Relaxed structures: amorphous W63B37

A learned potential made each cell by melting and quenching, and DFT then relaxed it at 0 K.

A cell of the glass, with its volume free (B36W62), relaxed in r2SCAN:
98
Lattice="10.6749 0 0 0 10.6749 0 0 0 10.6749" pbc="T T T"
W 3.579 0.286 0.051
W 4.534 5.083 0.065
W 9.363 5.074 0.134
W 0.519 7.666 0.1
B 3.386 8.709 0.086
W 8.494 1.909 0.249
W 2.981 2.822 0.218
W 5.661 7.43 0.228
W 6.486 10.42 0.567
W 0.718 1.107 0.71
B 0.953 3.656 0.905
B 9.291 8.717 0.993
W 3.021 6.832 1.246
B 0.039 9.693 1.212
B 9.383 6.956 1.32
W 7.15 4.155 1.517
B 2.51 4.62 1.453
B 6.919 1.689 1.924
B 2.433 0.942 2.026
W 2.109 9.349 2.02
W 8.74 0.027 2.081
W 0.555 5.54 2.051
W 9.836 2.969 2.234
W 7.519 7.965 2.169
W 4.773 8.979 2.203
W 4.585 1.286 2.374
W 4.532 3.953 2.448
W 1.859 2.881 2.923
W 5.476 6.396 2.93
B 6.68 9.865 2.879
B 1.602 7.284 2.982
W 10.263 8.238 3.051
W 8.701 5.692 3.203
B 3.284 7.632 3.328
W 0.275 0.237 3.38
B 7.145 0.717 3.581
B 8.124 3.563 3.639
W 2.721 5.447 3.885
B 6.745 4.749 3.992
B 6.253 8.384 4.063
B 3.439 9.233 4.077
W 6.108 2.569 4.192
B 0.666 6.391 4.16
B 3.763 2.837 4.301
W 2.691 0.633 4.37
W 9.06 1.754 4.599
W 8.243 9.475 4.562
W 5.293 10.328 4.605
W 10.644 4.285 4.675
B 0.671 1.918 4.864
W 1.618 8.3 5.062
W 4.415 7.481 5.232
W 7.14 6.712 5.343
W 4.922 4.658 5.538
B 10.257 9.102 5.53
W 9.737 6.75 5.569
W 2.13 3.273 5.834
W 8.029 4.064 5.89
W 6.972 0.93 5.971
W 4.109 1.712 6.363
W 1.146 0.015 6.506
B 8.64 8.364 6.581
W 1.938 6.016 6.704
W 6.517 8.984 6.819
W 3.62 9.65 6.81
W 10.434 2.565 6.945
W 9.276 10.595 7.009
B 4.137 6.184 7.084
B 8.194 5.907 7.166
B 8.287 2.065 7.253
B 4.759 7.743 7.426
B 1.894 8.404 7.376
B 5.398 0.253 7.518
W 6.048 2.819 7.558
W 10.247 5.198 7.789
W 10.53 8.069 7.894
B 1.5 3.937 7.957
W 6.171 6.044 8.127
W 3.753 4.236 8.218
B 8.383 8.997 8.248
W 2.161 1.716 8.446
B 0.191 0.711 8.564
B 9.277 1.545 8.728
W 7.291 0.451 8.759
W 8.078 3.591 8.906
B 8.367 5.873 8.873
B 4.191 2.031 8.988
W 3.179 7.249 9.002
W 5.065 9.225 9.101
B 5.939 4.235 9.301
W 1.742 9.691 9.31
B 5.249 0.692 9.351
W 0.12 2.986 9.612
W 1.641 5.21 9.924
W 9.556 10.103 9.911
W 8.163 7.667 10.048
B 7.054 5.508 10.19
W 5.743 2.425 10.599

A cell of the glass, with its volume free (B38W64), relaxed in r2SCAN:
102
Lattice="10.8363 0 0 0 10.8363 0 0 0 10.8363" pbc="T T T"
W 8.683 4.462 0.059
B 3.757 3.866 0.172
W 6.939 9.544 0.212
B 0.317 4.466 0.413
W 6.308 3.14 0.561
B 6.598 5.506 0.613
B 9.043 9.779 0.585
W 1.393 0.218 0.72
B 5.821 0.717 0.867
W 4.023 9.755 0.973
B 10.043 0.205 1.157
W 10.424 2.475 1.32
W 8.253 7.172 1.309
W 5.383 7.343 1.252
W 0.047 8.63 1.422
W 4.003 1.959 1.524
W 8.025 1.022 1.605
B 0.834 6.263 1.658
B 1.725 2.036 1.836
B 8.217 3.21 1.924
W 2.071 4.166 1.948
W 4.65 4.798 2.031
B 2.124 9.368 2.024
W 2.732 7.257 2.343
B 6.722 8.647 2.254
W 10.026 4.786 2.508
W 7.341 5.144 2.661
W 8.591 9.455 2.822
W 5.737 10.58 2.964
W 2.558 0.445 3.205
W 10.589 0.386 3.299
W 6.3 2.665 3.348
B 4.707 6.715 3.329
B 1.126 5.526 3.422
W 10.416 7.138 3.539
B 4.116 3.256 3.608
B 7.698 0.643 3.742
B 4.49 1.493 3.944
W 0.87 2.738 3.888
W 8.918 2.793 4.076
W 1.741 9.018 4.236
W 6.643 7.75 4.251
B 10.29 9.25 4.359
W 2.85 4.829 4.606
B 1.621 6.801 4.643
W 5.557 5.117 4.671
B 8.806 8.166 4.737
W 8.473 5.885 5.125
B 10.111 1.295 5.188
W 3.832 7.51 5.238
B 2.226 1.568 5.266
W 3.72 10.727 5.403
W 8.591 10.316 5.514
W 6.397 0.992 5.559
W 0.324 5.047 5.635
B 10.526 2.843 5.757
W 4.352 2.805 5.908
B 1.724 3.114 5.955
W 7.132 3.687 6.083
W 10.632 7.871 6.14
W 0.54 10.566 6.087
B 9.307 3.978 6.199
W 5.706 9.128 6.305
B 4.112 5.452 6.392
B 2.177 6.287 6.353
W 8.845 1.851 6.986
W 8.084 8.076 6.981
W 6.134 6.277 7.161
B 9.741 9.688 7.446
W 2.396 1.519 7.462
B 6.262 2.175 7.512
W 2.652 9.334 7.482
W 4.861 0.464 7.78
W 2.603 4.353 7.776
B 4.828 4.545 7.811
W 0.205 3.165 7.877
W 9.131 5.564 7.903
B 0.476 8.951 7.992
W 3.556 6.952 8.077
W 0.845 6.629 8.199
W 7.362 10.732 8.298
W 0.389 0.291 8.721
W 6.9 3.975 8.787
B 9.093 3.516 8.856
B 7.194 8.714 8.925
W 4.512 2.727 9.178
W 4.992 8.715 9.342
B 0.778 4.663 9.416
W 9.433 8.711 9.453
W 3.153 0.252 9.688
W 7.364 6.763 9.674
W 9.079 1.541 9.79
W 4.894 5.531 9.947
B 5.45 0.132 9.982
B 10.457 3.329 10.037
W 1.736 8.609 9.967
W 1.881 2.772 10.244
B 6.994 0.987 10.402
W 2.253 5.725 10.636
W 10.395 6.534 10.578
B 10.482 10.212 10.576
B 3.597 7.518 10.684

A cell of the glass, with its volume free (B36W62), relaxed in r2SCAN:
98
Lattice="10.7193 0 0 0 10.7193 0 0 0 10.7193" pbc="T T T"
W 2.241 6.484 0.103
W 2.888 0.104 0.248
B 3.162 2.447 0.26
W 0.951 2.009 0.384
B 8.629 8.838 0.443
W 9.594 6.968 0.715
W 0.13 4.58 0.818
W 7.041 10.278 0.755
W 4.613 8.333 0.869
B 2.416 8.672 0.964
B 7.162 5.939 1.149
W 6.48 3.731 1.223
B 4.425 2.976 1.344
B 4.843 10.641 1.291
W 4.626 5.697 1.492
W 8.97 2.319 1.56
W 2.457 3.859 1.931
B 1.895 5.911 2.143
B 1.828 1.058 2.278
W 9.627 9.551 2.274
W 8.817 4.927 2.378
W 7.469 7.837 2.353
W 1.032 7.867 2.528
W 6.06 1.417 2.602
W 2.969 9.962 2.792
B 9.67 7.088 2.966
B 5.026 7.297 2.978
B 7.671 10.351 3.002
W 5.546 9.525 3.139
W 0.386 2.654 3.176
B 7.41 3.196 3.269
W 4.504 3.578 3.548
W 6.473 5.463 3.644
W 0.523 5.431 3.87
W 3.316 6.024 4.002
B 8.736 6.219 4.145
B 3.889 8.189 4.113
W 0.667 10.381 4.127
W 8.878 1.446 4.187
B 2.219 3.89 4.171
B 9.091 10.005 4.318
W 2.763 1.652 4.418
W 8.723 3.962 4.973
W 9.71 8.029 5.044
W 5.854 7.661 5.096
W 6.192 2.541 5.164
W 1.78 8.094 5.157
W 6.991 10.46 5.198
B 0.484 1.517 5.316
W 3.945 10.046 5.438
B 3.817 3.099 5.946
B 3.825 7.304 5.921
B 9.965 2.427 6.127
W 4.865 5.113 6.132
W 7.911 6.079 6.148
W 1.391 3.432 6.268
W 0.303 5.894 6.445
W 9.558 10.512 6.439
B 3.808 1.423 6.466
B 5.637 0.764 6.636
B 7.004 4.05 6.713
W 1.649 0.175 6.818
B 5.688 9.69 6.751
W 7.93 1.874 7.038
B 2.852 8.777 7.048
W 7.418 8.332 7.152
B 9.459 7.277 7.322
W 0.675 8.484 7.542
B 3.29 3.993 7.58
W 9.348 4.201 7.703
W 5.297 2.684 7.829
W 2.827 6.207 7.847
W 4.898 7.956 7.834
W 4.094 10.64 8.186
W 10.615 1.862 8.285
B 7.315 3.651 8.395
B 8.9 0.379 8.492
W 6.107 5.572 8.451
B 8.33 6.512 8.538
B 10.587 10.33 8.537
W 6.693 10.566 8.557
W 2.679 2.05 8.74
W 9.022 8.785 9.027
W 1.29 4.223 9.086
W 10.66 6.426 9.138
W 2.845 8.587 9.366
B 1.18 0.299 9.453
B 6.199 3.671 9.739
W 7.803 2.041 9.774
B 4.452 6.659 9.833
W 4.04 4.302 9.911
B 9.922 3.116 10.048
W 8.319 4.779 10.202
W 6.881 7.475 10.224
B 5.086 10.019 10.197
W 5.168 1.595 10.439
W 9.624 0.352 10.583
W 0.513 9.039 10.635

A cell of the glass, with its volume free (B38W64), relaxed in r2SCAN:
102
Lattice="10.8063 0 0 0 10.8063 0 0 0 10.8063" pbc="T T T"
W 7.341 2.975 0.021
B 9.53 4.028 0.078
W 9.337 8.601 0.082
W 4.908 9.331 0.338
W 7.73 0.302 0.418
W 1.241 10.154 0.431
W 10.489 1.971 0.486
B 6.149 5.578 0.457
B 2.832 5.466 0.58
B 7.126 8.87 0.712
W 5.097 1.32 0.867
W 2.414 2.12 0.988
B 9.928 10.613 0.956
W 8.227 5.631 1.09
W 4.291 6.747 1.448
B 10.4 4.946 1.473
B 9.981 7.024 1.602
B 2.408 8.417 1.707
B 6.034 8.158 1.885
B 7.019 1.734 2.065
W 5.99 3.844 2.132
W 1.4 6.311 2.088
B 6.389 6.351 2.133
W 3.098 10.567 2.342
W 8.94 3.225 2.376
W 3.242 4.215 2.553
B 4.451 8.775 2.599
W 0.418 0.903 2.714
W 8.164 7.98 2.682
W 0.141 8.87 2.718
W 6.103 10.367 2.682
W 8.757 0.223 2.876
W 0.73 3.621 3.125
B 5.005 5.605 3.183
B 2.328 1.952 3.31
W 4.557 1.786 3.486
W 9.882 5.822 3.553
W 7.302 5.27 3.959
W 2.715 8.06 3.953
W 5.714 7.512 4.099
B 0.684 7.221 4.159
W 7.048 2.127 4.261
B 9.372 9.197 4.307
B 10.563 10.497 4.545
B 0.987 1.941 4.64
B 8.705 3.796 4.581
W 2.129 0.056 4.824
W 7.364 9.967 4.882
W 9.61 1.907 5.037
W 1.717 5.498 5.046
W 4.523 9.712 4.961
W 4.881 4.656 5.117
W 2.822 2.99 5.298
W 8.484 7.421 5.356
B 0.614 3.39 5.53
B 5.162 2.465 5.623
B 10.622 6.634 5.673
B 3.962 1.13 5.788
W 0.408 8.745 5.785
B 6.382 6.194 5.897
B 7.886 1.167 6.235
W 9.812 4.712 6.302
W 3.881 7.188 6.3
W 7.145 3.536 6.531
W 5.865 0.452 6.602
W 0.446 0.721 6.834
B 3.272 4.968 6.774
B 2.647 1.232 6.926
W 6.56 8.147 7.016
W 8.892 9.968 7.009
B 7.611 6.039 7.198
B 4.754 9.335 7.199
W 2.592 9.579 7.231
B 9.231 1.391 7.298
W 1.473 3.712 7.622
W 1.32 6.6 7.597
W 4.319 2.723 7.768
W 5.527 5.419 7.886
W 9.429 7.228 7.852
B 10.534 5.063 8.346
W 7.369 1.505 8.489
W 0.506 9.02 8.74
W 10.112 2.807 8.841
B 6.291 3.522 8.846
W 8.299 4.662 8.906
W 4.72 0.04 8.973
W 1.881 1.029 9.03
W 4.311 7.936 8.953
W 3.128 5.436 9.075
W 7.104 9.562 9.18
W 9.772 0.204 9.366
B 2.696 3.124 9.469
W 7.141 6.974 9.537
B 2.751 9.604 9.571
B 5.571 2.134 9.658
B 3.817 1.865 9.936
B 5.145 6.141 10.045
W 10.344 6.288 10.244
W 2.003 7.511 10.505
W 4.511 3.959 10.68
B 3.294 0.205 10.789
W 1.213 4.253 10.771

A cell of the glass, with its volume free (B36W62), relaxed in r2SCAN:
98
Lattice="10.6786 0 0 0 10.6786 0 0 0 10.6786" pbc="T T T"
W 7.635 5.716 0.208
B 0.616 6.106 0.254
W 8.988 8.333 0.45
B 9.226 4.058 0.739
B 6.399 7.573 0.729
W 4.494 8.861 0.702
W 7.623 2.396 0.798
W 1.085 4.046 0.763
W 1.164 9.621 0.988
W 2.557 6.764 1.054
W 6.946 10.053 1.082
B 0.337 7.545 1.276
W 9.469 0.276 1.391
B 0.879 1.428 1.407
W 5.227 3.154 1.991
B 3.146 4.631 1.998
W 5.181 5.872 1.954
W 3.272 0.292 2.122
B 5.586 0.931 2.052
W 9.96 5.822 2.086
B 2.908 8.819 2.377
W 10.025 2.786 2.509
W 2.386 2.593 2.741
W 7.465 7.517 2.668
B 3.766 7.392 2.843
W 7.743 4.58 2.976
W 9.895 8.626 3.048
W 7.392 1.534 3.33
W 1.502 7.433 3.396
B 1.497 9.694 3.439
W 5.82 9.822 3.444
B 8.075 9.986 3.387
B 3.806 4.282 3.572
W 1.467 4.898 3.592
B 5.292 7.551 3.585
B 10.009 4.345 4.042
B 6.274 6.123 4.047
W 10.09 0.34 4.057
W 4.681 1.532 4.178
W 5.809 3.953 4.711
W 9.471 6.427 4.74
W 3.556 8.857 4.67
W 2.234 0.551 4.896
W 0.567 2.496 5
W 3.976 6.181 4.961
W 8.621 2.856 5.224
W 6.882 8.07 5.226
B 7.658 5.191 5.319
W 3.023 3.484 5.575
B 1.632 6.632 5.56
W 0.818 8.935 5.645
B 6.551 1.895 5.796
B 9.081 8.421 5.847
W 7.806 10.632 5.812
B 6.071 5.846 6.018
W 5.088 10.462 6.136
W 0.424 4.696 6.204
B 5.013 2.59 6.39
B 8.967 4.858 6.618
W 10.288 0.634 6.718
B 2.783 9.892 6.673
B 2.431 5.465 6.755
B 8.002 1.76 7.198
W 6.993 3.934 7.196
W 7.954 6.68 7.223
W 5.333 7.613 7.23
W 3.174 1.43 7.304
W 10.62 7.014 7.268
W 2.73 7.671 7.386
W 4.424 4.829 7.604
W 9.772 2.966 7.796
B 6.578 9.806 7.815
W 9.344 9.164 8.018
W 5.892 1.396 8.127
W 1.841 3.494 8.253
B 0.835 1.52 8.442
B 6.373 5.82 8.584
W 4.275 9.579 8.639
W 1.497 10.085 8.636
B 7.754 2.471 8.913
B 4.048 2.659 8.993
W 2.144 5.829 9.16
B 9.028 7.118 9.198
W 6.914 8.159 9.33
W 8.191 0.295 9.411
W 10.124 5.144 9.36
B 6.099 10.282 9.635
W 0.537 7.877 9.685
W 6.005 3.804 9.79
B 8.402 3.807 9.809
B 2.806 8.254 9.783
W 4.738 6.571 9.909
B 10.21 10.009 10.006
W 2.207 1.634 10.264
W 10.186 2.23 10.284
B 3.033 10.273 10.417
W 4.805 1.152 10.639
W 3.597 4.06 10.634

A cell of the glass, with its volume free (B38W64), relaxed in r2SCAN:
102
Lattice="10.8169 0 0 0 10.8169 0 0 0 10.8169" pbc="T T T"
W 2.14 8.885 0.014
B 0.837 1.997 0.241
W 7.518 4.841 0.17
B 7.128 9.049 0.211
W 10.437 9.867 0.409
W 6.938 0.601 0.81
W 4.576 4.358 0.796
W 2.092 6.243 0.933
B 6.483 2.916 0.963
W 6.086 7.04 1.147
W 2.726 2.171 1.294
B 3.858 7.84 1.332
B 9.346 5.285 1.373
W 3.891 10.499 1.431
W 0.387 3.959 1.531
B 5.968 9.478 1.497
B 9.058 0.386 1.658
B 5.076 1.882 1.677
B 1.456 10.221 1.741
W 8.649 2.88 1.841
B 8.149 6.433 1.917
B 2.631 4.325 1.981
W 10.659 7.221 2.006
W 8.165 9.04 2.144
W 0.178 1.348 2.317
B 6.653 2.147 2.693
W 6.573 4.465 2.865
W 2.282 8.344 2.914
W 4.199 6.001 3.034
B 1.725 2.884 3.228
W 4.97 8.602 3.351
W 10.602 9.666 3.395
W 5.663 0.327 3.481
W 2.441 0.46 3.531
W 9.465 5.399 3.536
W 3.937 3.265 3.572
W 1.555 5.411 3.682
W 8.47 0.931 3.781
B 9.277 7.816 3.798
W 7.106 6.785 3.881
B 8.367 3.293 4.076
W 10.64 3.217 4.46
W 7.561 9.283 4.655
B 3.246 9.501 4.716
B 4.183 1.447 4.761
B 1.516 9.482 4.832
B 1.995 2.334 5.016
W 6.357 2.603 4.955
B 3.38 4.98 4.983
W 0.374 7.354 4.951
W 0.224 0.615 5.29
B 9.015 6.908 5.286
B 5.543 7.5 5.265
W 3.15 7.344 5.407
W 5.606 5.213 5.626
W 8.223 4.79 5.82
B 5.177 1.064 6.097
W 4.981 9.486 6.068
W 8.852 2.141 6.198
W 2.749 0.372 6.299
W 9.676 9.217 6.31
W 3.754 3.028 6.352
W 1.53 5.127 6.41
W 7.207 0.122 6.646
B 10.271 4.116 6.621
B 3.706 5.378 6.636
W 7.415 7.63 6.723
W 0.964 2.526 7.116
B 1.341 7.415 7.064
W 9.995 6.357 7.321
B 1.036 10.282 7.344
W 4.988 7.173 7.474
B 2.948 6.601 7.64
W 6.304 2.664 7.682
W 4.565 0.397 8.147
W 10.037 0.584 8.08
W 2.801 8.934 8.122
B 6.113 9.352 8.057
B 0.328 4.485 8.222
W 7.009 5.087 8.215
B 2.97 2.24 8.312
B 8.89 7.997 8.352
B 8.022 1.437 8.509
W 9.163 3.494 8.469
W 3.99 4.564 8.661
W 0.088 8.755 8.736
W 1.465 6.352 9.106
W 8.08 9.973 9.163
W 1.63 0.726 9.345
B 6.558 1.022 9.349
W 6.832 7.431 9.341
B 5.884 3.795 9.713
W 1.763 3.599 9.789
B 5.671 5.569 10.031
W 4.013 6.962 10.042
B 3.396 10.566 9.953
W 5.145 9.362 10.123
W 4.661 1.937 10.204
W 10.221 5.292 10.187
W 9.605 1.668 10.479
B 0.32 7.529 10.661
W 8.888 7.542 10.811
